Relaxed structures from a DFT study of the etch step (*Si)2Si(OH)2 + H2O(g) + H2O(g) → (*Si)Si(OH)3 + *SiH + H2O(g) (H2O breaking the Si-Si back bond, with a second H2O as the proton's relay; once the site has reacted with 1 H2O) on Si(100)-(2×1), with one H on each dimer atom

They can include metastable forms and reference structures, such as a clean host or a free molecule. Learned potentials proposed many of the starting structures, and made any amorphous part.

A slab (H28O3Si56), relaxed in r2SCAN+rVV10 with the first 32 atoms held:
87
Lattice="10.8715 0 0 0 10.8715 0 0 0 27.5" pbc="T T F"
H 0.806 0.806 6.005
H 6.239 0.804 6
H 1.912 1.912 6.005
H 7.35 1.914 6
H 3.524 3.524 6.005
H 8.957 3.522 6
H 4.63 4.63 6.005
H 10.068 4.632 6
H 0.804 6.239 6
H 6.242 6.242 6.005
H 7.348 7.348 6.005
H 1.914 7.35 6
H 3.522 8.957 6
H 8.959 8.959 6.005
H 4.632 10.068 6
H 10.066 10.066 6.005
Si 0 0 6.928
Si 5.436 0 6.928
Si 2.718 2.718 6.928
Si 8.154 2.718 6.928
Si 0 5.436 6.928
Si 5.436 5.436 6.928
Si 2.718 8.154 6.928
Si 8.154 8.154 6.928
Si 4.077 1.359 8.287
Si 9.513 1.359 8.287
Si 1.359 4.077 8.287
Si 6.795 4.077 8.287
Si 4.077 6.795 8.287
Si 9.513 6.795 8.287
Si 1.359 9.513 8.287
Si 6.795 9.513 8.287
Si 8.132 0.025 9.64
Si 5.461 2.706 9.646
Si 10.856 2.74 9.64
Si 2.696 5.462 9.647
Si 0.033 8.128 9.641
Si 5.42 8.152 9.648
Si 2.741 10.848 9.622
Si 8.147 5.425 9.665
Si 1.36 1.336 10.905
Si 4.066 4.075 10.93
Si 9.511 9.502 10.903
Si 6.727 6.753 11.001
Si 4.081 9.514 11.035
Si 6.806 1.374 11.076
Si 9.532 4.1 11.062
Si 1.379 6.81 11.092
Si 2.733 2.681 12.213
Si 8.159 8.137 12.217
Si 10.863 10.869 12.225
Si 5.324 5.397 12.382
Si 5.44 10.85 12.428
Si 8.181 2.75 12.457
Si 0.018 5.446 12.48
Si 2.734 8.208 12.469
Si 9.611 1.321 13.705
Si 4.012 1.375 13.689
Si 1.422 3.944 13.661
Si 9.453 6.88 13.719
Si 6.923 9.486 13.673
Si 1.282 9.606 13.723
Si 6.753 4.137 13.757
Si 4.12 6.856 13.833
H 2.528 4.598 14.412
Si 0.525 2.212 14.948
Si 7.67 5.964 14.949
Si 6.032 7.729 14.908
Si 10.341 8.705 14.918
Si 8.671 10.421 14.913
Si 2.217 0.502 14.951
Si 5.453 2.651 15.028
O 1.343 6.179 15.739
H 6.351 1.718 15.769
Si 2.932 6.58 15.854
H 4.655 3.336 16.089
H 2.605 0.136 16.343
H 0.131 2.608 16.331
H 0.775 6.745 16.277
H 5.725 8.128 16.318
H 10.659 8.373 16.343
H 8.275 10.77 16.309
H 8.041 5.619 16.353
O 2.864 8.094 16.491
H 4.091 4.808 16.647
O 3.759 5.669 16.923
H 3.682 8.446 16.851
